Relaxed crystal structures

Cd6PdO8 (Fm-3m), relaxed in r2SCAN:
{"group": "Fm-3m", "cell": {"a": 9.314}, "sites": [["Cd", "24d", 0, 0.25, 0.25], ["Pd", "4a", 0, 0, 0], ["O", "8c", 0.25, 0.25, 0.25], ["O", "24e", 0.217, 0, 0]]}

MgCdO2 (R-3m), relaxed in HSEsol:
{"group": "R-3m", "cell": {"a": 3.115, "c": 15.536}, "sites": [["Mg", "3a", 0, 0, 0], ["Cd", "3b", 0, 0, 0.5], ["O", "6c", 0, 0, 0.2598]]}

MgCdO2 (Pna21), relaxed in HSEsol:
{"group": "Pna2_1", "cell": {"a": 5.883, "b": 6.834, "c": 5.377}, "sites": [["Mg", "4a", 0.0789, 0.1263, 0], ["Cd", "4a", 0.4112, 0.1231, 0.4951], ["O", "4a", 0.4008, 0.1423, 0.904], ["O", "4a", 0.0635, 0.1078, 0.3631]]}
